Relaxed structures from a DFT study of interstitial H at the coincidence interface of B20 CoSi(001) with Ti(0001)

They can include metastable forms and reference structures, such as a clean host or a free molecule. Learned potentials proposed many of the starting structures, and made any amorphous part.

A periodic cell (Co72HSi72Ti60), relaxed in r2SCAN with the first 39 atoms held:
205
Lattice="8.7644 0 0 -4.3822 13.1466 0 -0.5568 0.8516 22.4265" pbc="T T T"
Ti 0.111 4.222 18.52
Ti 4.551 6.603 18.522
Ti 4.428 11.947 18.452
Ti 4.497 1.356 18.684
Ti 0.084 9.249 18.672
Ti 2.911 4.484 18.986
Ti -1.334 6.698 18.956
Ti -2.708 9.281 19.018
Ti 7.466 1.507 19.138
Ti 1.796 1.921 19.108
Ti 3.014 9.566 19.143
Ti 6.134 4.07 19.152
Ti 1.827 7.018 19.178
Ti 1.752 12.111 19.162
Ti -1.797 12.254 19.228
Si -0.18 3.221 20.836
Si 4.22 3.202 20.804
Co 0.727 5.451 20.755
Co 5.112 5.558 20.763
Si 4.209 7.787 20.784
Co 0.681 0.978 20.904
Co 5.21 1.097 20.881
Si -0.12 7.792 20.871
Co 0.829 9.996 20.851
Co 5.079 10.062 20.914
Si 4.046 12.08 20.899
Si -0.081 12.095 21.037
Si 2.914 1.052 21.503
Si -1.48 5.448 21.462
Si 2.891 5.506 21.492
Si -1.456 9.915 21.501
Co 2.01 3.299 21.65
Co -2.36 7.752 21.628
Co 6.377 3.297 21.727
Co 2.012 7.764 21.725
Si 7.277 1.048 21.767
Si 2.903 9.891 21.763
Co -2.349 12.098 21.817
Co 1.991 12.1 21.922
Co 0.377 5.915 0.529
Co 4.765 5.943 0.514
Co 0.414 1.538 0.604
Co 4.75 1.515 0.56
Si 1.258 3.777 0.567
Si 5.625 3.787 0.574
Si 1.247 8.167 0.649
Si 5.658 8.183 0.617
Co 0.371 10.274 0.668
Co 4.774 10.344 0.683
Si -3.115 12.533 0.714
Si 1.23 12.551 0.732
Si 2.627 1.585 1.422
Co 3.5 3.723 1.445
Si -1.765 5.957 1.355
Si 2.628 5.951 1.397
Si 6.999 1.593 1.456
Co -0.879 3.721 1.462
Co -0.89 8.101 1.494
Co 3.509 8.103 1.517
Si -1.756 10.34 1.489
Si 2.63 10.345 1.547
Co -0.887 12.502 1.556
Co 3.5 12.504 1.586
Co 1.305 4.636 2.737
Co 5.682 4.643 2.728
Co 1.307 0.285 2.826
Co 5.682 0.284 2.828
Si 0.43 2.414 2.826
Si 4.804 2.414 2.819
Si 0.428 6.771 2.788
Si 4.824 6.776 2.796
Co 1.299 9.014 2.804
Co 5.684 9.021 2.796
Si 0.428 11.178 2.879
Si 4.824 11.183 2.891
Si -0.944 4.592 3.6
Si 3.448 4.589 3.605
Si -0.936 8.977 3.642
Si 3.441 0.226 3.684
Si 7.822 0.228 3.699
Co 2.579 2.455 3.693
Co 6.952 2.457 3.698
Co -1.812 6.827 3.658
Co 2.572 6.825 3.661
Si 3.455 8.976 3.662
Co -1.805 11.23 3.731
Co 2.572 11.23 3.744
Co 0.379 5.904 4.926
Co 4.771 5.907 4.937
Co 0.381 1.543 4.997
Co 4.767 1.542 4.997
Si 1.249 3.766 4.996
Si 5.63 3.77 5.007
Si 1.259 8.155 4.996
Si 5.643 8.158 5.012
Co 0.378 10.307 4.998
Co 4.77 10.31 5.008
Si -3.126 12.55 5.078
Si 1.254 12.551 5.074
Si 2.632 5.947 5.782
Si -1.765 5.955 5.791
Si 2.621 1.585 5.868
Si 6.999 1.586 5.875
Co -0.891 3.711 5.869
Co 3.499 3.711 5.87
Co -0.892 8.119 5.85
Co 3.501 8.11 5.859
Si -1.76 10.367 5.867
Si 2.64 10.36 5.864
Co -0.888 12.507 5.937
Co 3.496 12.498 5.948
Co 1.309 4.635 7.113
Co 5.686 4.639 7.141
Si 0.436 6.787 7.12
Co 1.322 9.035 7.125
Si 4.819 6.791 7.183
Co -3.077 9.035 7.16
Co -3.071 13.419 7.224
Co 1.318 13.417 7.229
Si 0.426 2.404 7.257
Si 4.819 2.41 7.273
Si 0.441 11.188 7.253
Si 4.817 11.183 7.309
Si -0.964 4.594 7.973
Si 3.456 4.6 7.998
Co 2.591 6.796 7.967
Co -1.812 6.865 7.993
Si -0.939 8.982 7.987
Si 3.475 8.965 8.023
Co 2.595 2.458 8.104
Co 6.947 2.476 8.149
Co -1.812 11.225 8.13
Co 2.586 11.183 8.131
Si 3.45 13.347 8.114
Si -0.934 13.357 8.107
Co 0.351 5.912 9.196
Co 4.776 5.907 9.308
Si 1.288 8.123 9.277
Co 0.387 10.232 9.332
Co 0.376 1.54 9.429
Si 1.249 3.809 9.409
Co 4.766 1.517 9.452
Si 5.684 8.105 9.53
Co 4.782 10.237 9.456
Si 5.64 3.769 9.629
Si 1.263 12.46 9.553
Si -3.099 12.521 9.672
Si -1.732 5.984 10.098
Co 3.454 7.951 10.145
Co 3.429 3.884 10.245
Si 2.425 5.942 10.169
Co -0.776 8.034 10.2
Si -1.736 10.186 10.215
Si 2.606 1.593 10.273
Si 6.98 1.596 10.31
Co -0.852 3.775 10.274
Si 2.56 10.177 10.307
Co 3.469 12.376 10.319
Co -0.874 12.479 10.341
Ti 5.429 5.376 11.918
Ti 1.406 8.254 11.871
Ti 0.046 0.52 12.019
Ti 4.497 2.72 12.038
Ti 1.4 3.117 11.985
Ti 0.126 5.646 11.954
Ti 0.182 10.794 11.965
Ti 4.428 8.424 12.106
Ti -3.037 11.181 12.131
Ti 1.295 13.371 12.069
Ti -1.424 8.541 12.397
Ti 7.298 3.25 12.461
Ti -1.425 13.563 12.519
Ti 2.924 5.857 12.597
Ti 3.01 11.174 12.614
H -0.056 2.128 13.099
Ti -1.53 6.361 14.161
Ti 7.244 1.116 14.304
Ti 2.947 3.737 14.288
Ti 1.134 6.868 14.321
Ti 2.869 9.008 14.296
Ti -3.17 9.495 14.341
Ti 1.27 1.574 14.376
Ti 5.571 4.17 14.367
Ti -1.421 11.63 14.392
Ti 1.19 12.065 14.438
Ti 0.259 4.279 14.603
Ti 4.631 6.858 14.603
Ti 4.607 1.544 14.712
Ti 0.224 9.485 14.652
Ti -4.12 12.147 14.696
Ti 2.821 5.705 16.378
Ti -1.584 8.264 16.445
Ti 7.215 3.023 16.48
Ti 2.775 10.914 16.473
Ti -1.57 13.547 16.59
Ti 1.86 3.11 16.697
Ti 6.267 5.628 16.68
Ti 0.192 6.184 16.736
Ti 1.843 8.35 16.747
Ti 0.183 0.919 16.793
Ti 4.505 3.506 16.848
Ti 4.485 8.756 16.788
Ti -2.533 10.911 16.78
Ti 1.897 13.569 16.785
Ti 0.107 11.407 16.902

A periodic cell (Co72HSi72Ti60), relaxed in r2SCAN with the first 39 atoms held:
205
Lattice="8.7644 0 0 -4.3822 13.1466 0 -0.5568 0.8516 22.4265" pbc="T T T"
Ti 0.111 4.222 18.52
Ti 4.551 6.603 18.522
Ti 4.428 11.947 18.452
Ti 4.497 1.356 18.684
Ti 0.084 9.249 18.672
Ti 2.911 4.484 18.986
Ti -1.334 6.698 18.956
Ti -2.708 9.281 19.018
Ti 7.466 1.507 19.138
Ti 1.796 1.921 19.108
Ti 3.014 9.566 19.143
Ti 6.134 4.07 19.152
Ti 1.827 7.018 19.178
Ti 1.752 12.111 19.162
Ti -1.797 12.254 19.228
Si -0.18 3.221 20.836
Si 4.22 3.202 20.804
Co 0.727 5.451 20.755
Co 5.112 5.558 20.763
Si 4.209 7.787 20.784
Co 0.681 0.978 20.904
Co 5.21 1.097 20.881
Si -0.12 7.792 20.871
Co 0.829 9.996 20.851
Co 5.079 10.062 20.914
Si 4.046 12.08 20.899
Si -0.081 12.095 21.037
Si 2.914 1.052 21.503
Si -1.48 5.448 21.462
Si 2.891 5.506 21.492
Si -1.456 9.915 21.501
Co 2.01 3.299 21.65
Co -2.36 7.752 21.628
Co 6.377 3.297 21.727
Co 2.012 7.764 21.725
Si 7.277 1.048 21.767
Si 2.903 9.891 21.763
Co -2.349 12.098 21.817
Co 1.991 12.1 21.922
Co 0.377 5.916 0.528
Co 4.765 5.944 0.514
Co 0.414 1.539 0.604
Co 4.75 1.516 0.56
Si 1.258 3.778 0.567
Si 5.625 3.788 0.573
Si 1.247 8.169 0.648
Si 5.659 8.184 0.616
Co 0.371 10.275 0.668
Co 4.774 10.345 0.682
Si -3.115 12.534 0.714
Si 1.231 12.553 0.732
Si 2.627 1.588 1.421
Co 3.501 3.725 1.445
Si -1.764 5.959 1.354
Si 2.628 5.954 1.396
Si 6.999 1.595 1.455
Co -0.879 3.724 1.462
Co -0.889 8.104 1.493
Co 3.51 8.105 1.517
Si -1.755 10.342 1.489
Si 2.631 10.347 1.547
Co -0.887 12.505 1.555
Co 3.501 12.507 1.585
Co 1.306 4.64 2.736
Co 5.682 4.647 2.728
Co 1.308 0.289 2.825
Co 5.683 0.288 2.827
Si 0.431 2.418 2.825
Si 4.805 2.418 2.819
Si 0.429 6.774 2.787
Si 4.825 6.779 2.796
Co 1.3 9.017 2.803
Co 5.684 9.024 2.795
Si 0.429 11.182 2.878
Si 4.825 11.187 2.889
Si -0.943 4.597 3.599
Si 3.449 4.593 3.604
Si -0.935 8.982 3.641
Si 3.441 0.232 3.682
Si 7.823 0.233 3.698
Co 2.58 2.46 3.692
Co 6.952 2.462 3.697
Co -1.811 6.831 3.657
Co 2.574 6.829 3.66
Si 3.457 8.98 3.661
Co -1.804 11.235 3.729
Co 2.573 11.235 3.743
Co 0.38 5.91 4.925
Co 4.772 5.913 4.937
Co 0.382 1.548 4.997
Co 4.768 1.548 4.996
Si 1.25 3.772 4.995
Si 5.631 3.776 5.007
Si 1.261 8.16 4.994
Si 5.645 8.163 5.011
Co 0.379 10.313 4.997
Co 4.772 10.315 5.007
Si -3.125 12.556 5.077
Si 1.255 12.558 5.072
Si -1.764 5.962 5.791
Si 2.634 5.953 5.781
Co -0.891 8.125 5.848
Si 2.622 1.592 5.867
Si 6.999 1.593 5.873
Co -0.891 3.719 5.867
Co 3.5 3.718 5.87
Co 3.503 8.116 5.859
Si -1.758 10.374 5.864
Si 2.643 10.368 5.862
Co -0.887 12.515 5.934
Co 3.497 12.505 5.947
Co 1.31 4.643 7.112
Co 5.686 4.647 7.142
Si 0.438 6.794 7.118
Co 1.326 9.042 7.12
Co 1.311 0.28 7.224
Co 5.701 0.278 7.228
Si 4.821 6.799 7.186
Co -3.075 9.042 7.16
Si 0.446 11.198 7.248
Si 0.427 2.414 7.252
Si 4.818 2.417 7.272
Si 4.818 11.19 7.307
Si -0.964 4.601 7.975
Si 3.458 4.608 8
Co 2.594 6.803 7.966
Co -1.811 6.876 7.994
Si -0.934 8.992 7.981
Si 3.479 8.977 8.018
Co 2.595 2.467 8.101
Co 6.946 2.486 8.145
Co -1.808 11.234 8.123
Co 2.589 11.194 8.131
Si -0.932 13.367 8.106
Si 3.449 13.356 8.112
Co 0.349 5.921 9.194
Co 4.776 5.917 9.313
Si 1.292 8.132 9.27
Co 0.397 10.243 9.325
Co 0.37 1.556 9.423
Si 1.245 3.817 9.402
Co 4.761 1.526 9.452
Si 5.688 8.118 9.538
Co 4.79 10.251 9.459
Si 5.64 3.779 9.622
Si -3.101 12.545 9.644
Si 1.265 12.471 9.559
Si -1.734 5.998 10.098
Co 3.45 7.956 10.136
Co 3.428 3.886 10.245
Si 2.421 5.945 10.171
Co -0.766 8.045 10.194
Si -1.719 10.202 10.204
Si 2.595 1.608 10.277
Si 6.967 1.609 10.302
Co -0.853 3.779 10.284
Si 2.566 10.187 10.307
Co 3.478 12.396 10.326
Co -0.88 12.496 10.345
Ti 5.47 5.346 11.931
Ti 1.418 8.252 11.866
Ti 0.036 0.599 12.005
Ti 4.507 2.717 12.036
Ti 1.407 3.161 12
Ti 0.109 5.659 11.951
Ti 0.2 10.8 11.953
Ti 4.359 8.37 12.116
Ti -3.021 11.271 12.085
Ti 1.316 13.379 12.079
Ti -1.387 8.488 12.393
Ti 7.353 3.21 12.486
H -2.954 9.454 12.523
Ti -1.399 13.569 12.525
Ti 2.938 5.832 12.595
Ti 3.024 11.165 12.616
Ti -1.519 6.344 14.18
Ti 7.272 1.118 14.315
Ti 1.247 1.578 14.344
Ti 2.96 3.729 14.299
Ti 1.142 6.847 14.313
Ti 2.854 8.989 14.303
Ti 5.585 4.149 14.369
Ti -3.202 9.509 14.378
Ti -1.416 11.618 14.389
Ti 1.196 12.054 14.432
Ti 0.257 4.237 14.584
Ti 4.641 6.843 14.62
Ti 0.227 9.473 14.642
Ti 4.616 1.537 14.707
Ti -4.114 12.157 14.689
Ti 2.826 5.702 16.387
Ti -1.594 8.262 16.435
Ti 7.216 3.021 16.482
Ti 2.78 10.905 16.47
Ti -1.572 13.55 16.57
Ti 1.862 3.108 16.697
Ti 6.265 5.623 16.687
Ti 0.189 6.171 16.727
Ti 1.834 8.341 16.748
Ti 0.187 0.922 16.79
Ti 4.507 3.5 16.85
Ti 4.48 8.746 16.804
Ti -2.535 10.907 16.779
Ti 1.902 13.564 16.788
Ti 0.109 11.407 16.896

A periodic cell (Co72HSi72Ti60), relaxed in r2SCAN with the first 39 atoms held:
205
Lattice="8.7644 0 0 -4.3822 13.1466 0 -0.5568 0.8516 22.4265" pbc="T T T"
Ti 0.111 4.222 18.52
Ti 4.551 6.603 18.522
Ti 4.428 11.947 18.452
Ti 4.497 1.356 18.684
Ti 0.084 9.249 18.672
Ti 2.911 4.484 18.986
Ti -1.334 6.698 18.956
Ti -2.708 9.281 19.018
Ti 7.466 1.507 19.138
Ti 1.796 1.921 19.108
Ti 3.014 9.566 19.143
Ti 6.134 4.07 19.152
Ti 1.827 7.018 19.178
Ti 1.752 12.111 19.162
Ti -1.797 12.254 19.228
Si -0.18 3.221 20.836
Si 4.22 3.202 20.804
Co 0.727 5.451 20.755
Co 5.112 5.558 20.763
Si 4.209 7.787 20.784
Co 0.681 0.978 20.904
Co 5.21 1.097 20.881
Si -0.12 7.792 20.871
Co 0.829 9.996 20.851
Co 5.079 10.062 20.914
Si 4.046 12.08 20.899
Si -0.081 12.095 21.037
Si 2.914 1.052 21.503
Si -1.48 5.448 21.462
Si 2.891 5.506 21.492
Si -1.456 9.915 21.501
Co 2.01 3.299 21.65
Co -2.36 7.752 21.628
Co 6.377 3.297 21.727
Co 2.012 7.764 21.725
Si 7.277 1.048 21.767
Si 2.903 9.891 21.763
Co -2.349 12.098 21.817
Co 1.991 12.1 21.922
Co 0.377 5.916 0.528
Co 4.765 5.944 0.514
Co 0.414 1.539 0.604
Co 4.75 1.516 0.559
Si 1.258 3.778 0.566
Si 5.625 3.788 0.573
Si 1.247 8.169 0.648
Si 5.658 8.184 0.616
Co 0.371 10.275 0.668
Co 4.774 10.345 0.682
Si -3.115 12.534 0.713
Si 1.231 12.552 0.732
Si 2.627 1.587 1.421
Co 3.501 3.725 1.444
Si -1.765 5.959 1.354
Si 2.628 5.953 1.396
Si 6.999 1.595 1.455
Co -0.879 3.723 1.461
Co -0.89 8.104 1.493
Co 3.509 8.105 1.517
Si -1.755 10.342 1.489
Si 2.631 10.347 1.547
Co -0.887 12.504 1.555
Co 3.5 12.506 1.585
Co 1.306 4.639 2.735
Co 5.682 4.646 2.727
Co 1.308 0.287 2.825
Co 5.682 0.287 2.827
Si 0.43 2.417 2.825
Si 4.805 2.416 2.818
Si 0.429 6.774 2.786
Si 4.825 6.779 2.795
Co 1.299 9.017 2.802
Co 5.684 9.024 2.794
Si 0.429 11.182 2.879
Si 4.824 11.187 2.89
Si -0.944 4.596 3.598
Si 3.449 4.592 3.603
Si -0.935 8.982 3.641
Si 3.441 0.23 3.683
Si 7.822 0.232 3.699
Co 2.579 2.458 3.692
Co 6.952 2.46 3.696
Co -1.811 6.831 3.655
Co 2.573 6.829 3.658
Si 3.456 8.98 3.66
Co -1.805 11.234 3.73
Co 2.572 11.235 3.744
Co 0.38 5.909 4.922
Co 4.772 5.912 4.934
Co 0.381 1.546 4.996
Co 4.767 1.546 4.996
Si 1.25 3.77 4.992
Si 5.631 3.774 5.005
Si 1.261 8.161 4.993
Si 5.644 8.163 5.01
Co 0.378 10.313 4.998
Co 4.77 10.315 5.008
Si -3.126 12.554 5.078
Si 1.254 12.556 5.074
Si -1.763 5.96 5.787
Si 2.633 5.952 5.778
Co -0.891 8.127 5.847
Si 2.621 1.589 5.867
Si 6.999 1.59 5.874
Co -0.891 3.715 5.864
Co 3.501 3.715 5.867
Co 3.502 8.117 5.857
Si -1.759 10.374 5.866
Si 2.641 10.367 5.863
Co -0.888 12.513 5.937
Co 3.495 12.505 5.949
Co 1.31 4.64 7.107
Co 5.688 4.644 7.138
Si 0.439 6.795 7.112
Co 1.323 9.043 7.122
Co 1.31 0.279 7.226
Co 5.7 0.277 7.231
Si 4.821 6.797 7.179
Co -3.077 9.042 7.159
Si 0.426 2.41 7.257
Si 4.818 2.415 7.274
Si 0.442 11.196 7.253
Si 4.817 11.191 7.31
Si -0.959 4.596 7.968
Si 3.457 4.611 7.987
Co 2.593 6.805 7.961
Co -1.809 6.876 7.982
Si -0.938 8.992 7.984
Si 3.477 8.973 8.021
Co 2.591 2.464 8.098
Co 6.949 2.481 8.149
Co -1.812 11.233 8.131
Co 2.586 11.191 8.132
Si -0.935 13.366 8.108
Si 3.449 13.353 8.117
Co 0.354 5.922 9.185
Co 4.782 5.917 9.304
Si 1.29 8.131 9.273
Co 0.387 10.24 9.332
Co 0.372 1.55 9.434
Si 1.25 3.818 9.409
Co 4.763 1.525 9.454
Si 5.687 8.114 9.526
Co 4.782 10.246 9.457
Si 5.649 3.776 9.623
Si 1.263 12.469 9.56
Si -3.102 12.531 9.671
Si -1.723 5.995 10.071
Co 3.456 7.956 10.142
Co 3.44 3.889 10.203
Si 2.423 5.95 10.162
Co -0.772 8.044 10.197
Si -1.738 10.194 10.216
Si 2.6 1.605 10.276
Si 6.973 1.607 10.316
Co -0.851 3.78 10.281
Si 2.561 10.183 10.306
Co 3.469 12.384 10.328
Co -0.88 12.491 10.346
Ti 5.505 5.386 11.911
Ti 0.107 5.654 11.934
Ti 1.412 8.258 11.867
Ti 0.025 0.544 12.035
Ti 4.487 2.741 12.031
Ti 1.363 3.122 11.996
Ti 0.183 10.795 11.962
Ti 4.43 8.441 12.099
Ti -3.037 11.194 12.132
Ti 1.296 13.378 12.076
Ti -1.42 8.539 12.396
Ti 7.33 3.212 12.488
H 2.988 3.9 12.476
Ti -1.422 13.566 12.528
Ti 2.941 5.796 12.589
Ti 3.014 11.166 12.615
Ti -1.515 6.364 14.178
Ti 7.266 1.109 14.314
Ti 2.949 3.694 14.343
Ti 1.155 6.848 14.306
Ti 2.872 9 14.295
Ti -3.168 9.49 14.338
Ti 1.222 1.567 14.356
Ti 5.584 4.166 14.374
Ti -1.416 11.62 14.388
Ti 1.194 12.054 14.433
Ti 0.249 4.242 14.591
Ti 4.636 6.852 14.589
Ti 0.232 9.474 14.645
Ti 4.627 1.533 14.704
Ti -4.117 12.138 14.702
Ti 2.833 5.696 16.384
Ti -1.578 8.263 16.446
Ti 7.214 3.019 16.48
Ti 2.775 10.909 16.476
Ti -1.577 13.555 16.569
Ti 1.849 3.106 16.716
Ti 6.266 5.629 16.679
Ti 0.194 6.172 16.725
Ti 1.845 8.34 16.744
Ti 0.181 0.917 16.798
Ti 4.488 8.751 16.785
Ti -2.529 10.91 16.781
Ti 1.898 13.563 16.79
Ti 4.506 3.496 16.856
Ti 0.107 11.41 16.899

A periodic cell (Co72HSi72Ti60), relaxed in r2SCAN with the first 39 atoms held:
205
Lattice="8.7644 0 0 -4.3822 13.1466 0 -0.5568 0.8516 22.4265" pbc="T T T"
Ti 0.111 4.222 18.52
Ti 4.551 6.603 18.522
Ti 4.428 11.947 18.452
Ti 4.497 1.356 18.684
Ti 0.084 9.249 18.672
Ti 2.911 4.484 18.986
Ti -1.334 6.698 18.956
Ti -2.708 9.281 19.018
Ti 7.466 1.507 19.138
Ti 1.796 1.921 19.108
Ti 3.014 9.566 19.143
Ti 6.134 4.07 19.152
Ti 1.827 7.018 19.178
Ti 1.752 12.111 19.162
Ti -1.797 12.254 19.228
Si -0.18 3.221 20.836
Si 4.22 3.202 20.804
Co 0.727 5.451 20.755
Co 5.112 5.558 20.763
Si 4.209 7.787 20.784
Co 0.681 0.978 20.904
Co 5.21 1.097 20.881
Si -0.12 7.792 20.871
Co 0.829 9.996 20.851
Co 5.079 10.062 20.914
Si 4.046 12.08 20.899
Si -0.081 12.095 21.037
Si 2.914 1.052 21.503
Si -1.48 5.448 21.462
Si 2.891 5.506 21.492
Si -1.456 9.915 21.501
Co 2.01 3.299 21.65
Co -2.36 7.752 21.628
Co 6.377 3.297 21.727
Co 2.012 7.764 21.725
Si 7.277 1.048 21.767
Si 2.903 9.891 21.763
Co -2.349 12.098 21.817
Co 1.991 12.1 21.922
Co 0.376 5.914 0.528
Co 4.764 5.943 0.514
Co 0.413 1.537 0.604
Co 4.749 1.514 0.559
Si 1.257 3.776 0.566
Si 5.624 3.786 0.573
Si 1.246 8.167 0.649
Si 5.657 8.182 0.616
Co 0.37 10.273 0.668
Co 4.773 10.343 0.683
Si -3.116 12.532 0.714
Si 1.23 12.55 0.732
Si 2.626 1.584 1.421
Co 3.5 3.722 1.444
Si -1.766 5.956 1.354
Si 2.627 5.951 1.396
Si 6.998 1.592 1.455
Co -0.88 3.72 1.461
Co -0.89 8.101 1.493
Co 3.508 8.102 1.517
Si -1.756 10.339 1.489
Si 2.63 10.344 1.547
Co -0.888 12.501 1.556
Co 3.5 12.503 1.585
Co 1.304 4.635 2.736
Co 5.681 4.642 2.728
Co 1.306 0.283 2.826
Co 5.681 0.283 2.828
Si 0.429 2.413 2.825
Si 4.803 2.412 2.818
Si 0.427 6.77 2.787
Si 4.823 6.775 2.796
Co 1.298 9.013 2.804
Co 5.683 9.02 2.795
Si 0.427 11.177 2.879
Si 4.823 11.182 2.89
Si -0.945 4.59 3.598
Si 3.446 4.587 3.603
Si -0.937 8.976 3.642
Si 3.439 0.224 3.683
Si 7.821 0.226 3.699
Co 2.578 2.452 3.692
Co 6.95 2.455 3.697
Co -1.813 6.826 3.657
Co 2.571 6.824 3.66
Si 3.454 8.975 3.661
Co -1.806 11.228 3.731
Co 2.571 11.228 3.744
Co 0.377 5.903 4.924
Co 4.77 5.905 4.935
Co 0.38 1.54 4.996
Co 4.766 1.539 4.996
Si 1.247 3.764 4.993
Si 5.628 3.767 5.005
Si 1.258 8.154 4.995
Si 5.642 8.156 5.011
Co 0.376 10.305 4.999
Co 4.768 10.308 5.008
Si -3.128 12.547 5.077
Si 1.252 12.548 5.074
Si 2.63 5.945 5.78
Si -1.766 5.952 5.789
Co -0.893 8.118 5.849
Si 2.619 1.581 5.867
Si 6.997 1.582 5.873
Co -0.893 3.708 5.865
Co 3.497 3.708 5.868
Co 3.499 8.109 5.859
Si -1.761 10.365 5.867
Si 2.638 10.358 5.864
Co -0.889 12.504 5.937
Co 3.494 12.495 5.948
Co 1.305 4.632 7.11
Co 5.684 4.635 7.138
Si 0.435 6.785 7.117
Co 1.32 9.033 7.126
Si 4.817 6.789 7.177
Co -3.079 9.033 7.16
Co -3.073 13.414 7.224
Co 1.317 13.413 7.23
Si 0.425 2.401 7.253
Si 4.815 2.405 7.27
Si 0.44 11.186 7.255
Si 4.815 11.18 7.31
Si -0.965 4.588 7.971
Si 3.451 4.596 7.993
Co 2.587 6.792 7.968
Co -1.814 6.864 7.988
Si -0.941 8.98 7.989
Si 3.473 8.961 8.024
Co 2.592 2.454 8.101
Co 6.946 2.47 8.144
Co -1.813 11.221 8.132
Co 2.584 11.181 8.134
Si 3.448 13.343 8.113
Si -0.937 13.354 8.108
Co 0.348 5.909 9.192
Co 4.773 5.903 9.296
Si 1.286 8.119 9.278
Co 0.386 10.229 9.337
Co 0.372 1.537 9.425
Si 1.242 3.806 9.401
Co 4.761 1.514 9.451
Si 5.682 8.103 9.524
Co 4.78 10.235 9.459
Si 5.636 3.762 9.607
Si 1.262 12.458 9.561
Si -3.102 12.517 9.663
Si -1.738 5.979 10.082
Co 3.454 7.943 10.146
Co 3.427 3.881 10.239
Si 2.419 5.935 10.177
Co -0.779 8.029 10.202
Si -1.739 10.184 10.222
Si 2.596 1.592 10.275
Si 6.973 1.591 10.302
Co -0.858 3.769 10.279
Si 2.561 10.173 10.309
Co 3.47 12.378 10.328
Co -0.88 12.481 10.344
Ti 5.394 5.369 11.867
Ti 0.114 5.665 11.939
Ti 1.407 8.255 11.871
Ti 0.05 0.566 12.013
Ti 4.493 2.705 12.02
Ti 1.41 3.152 11.996
Ti 0.186 10.796 11.969
Ti 4.433 8.428 12.103
Ti -3.034 11.192 12.133
Ti 1.311 13.374 12.08
Ti -1.42 8.54 12.405
Ti 7.362 3.151 12.48
Ti -1.407 13.562 12.526
Ti 2.915 5.859 12.607
Ti 3.018 11.174 12.612
H 6.87 4.936 13.024
Ti -1.515 6.389 14.21
Ti 7.274 1.108 14.319
Ti 1.248 1.576 14.343
Ti 2.966 3.728 14.297
Ti 5.574 4.165 14.35
Ti 1.137 6.862 14.322
Ti 2.868 9.007 14.295
Ti -3.17 9.496 14.344
Ti -1.416 11.626 14.391
Ti 1.193 12.059 14.437
Ti 0.294 4.237 14.606
Ti 4.626 6.863 14.6
Ti 4.619 1.549 14.707
Ti 0.225 9.483 14.659
Ti -4.113 12.145 14.699
Ti 2.825 5.699 16.377
Ti 7.212 3.032 16.474
Ti -1.581 8.273 16.461
Ti 2.776 10.915 16.474
Ti -1.571 13.553 16.575
Ti 1.87 3.106 16.701
Ti 6.261 5.634 16.681
Ti 0.192 6.18 16.732
Ti 1.845 8.347 16.747
Ti 0.185 0.928 16.79
Ti 4.511 3.504 16.849
Ti 4.485 8.756 16.788
Ti -2.53 10.915 16.782
Ti 1.9 13.571 16.789
Ti 0.109 11.411 16.904
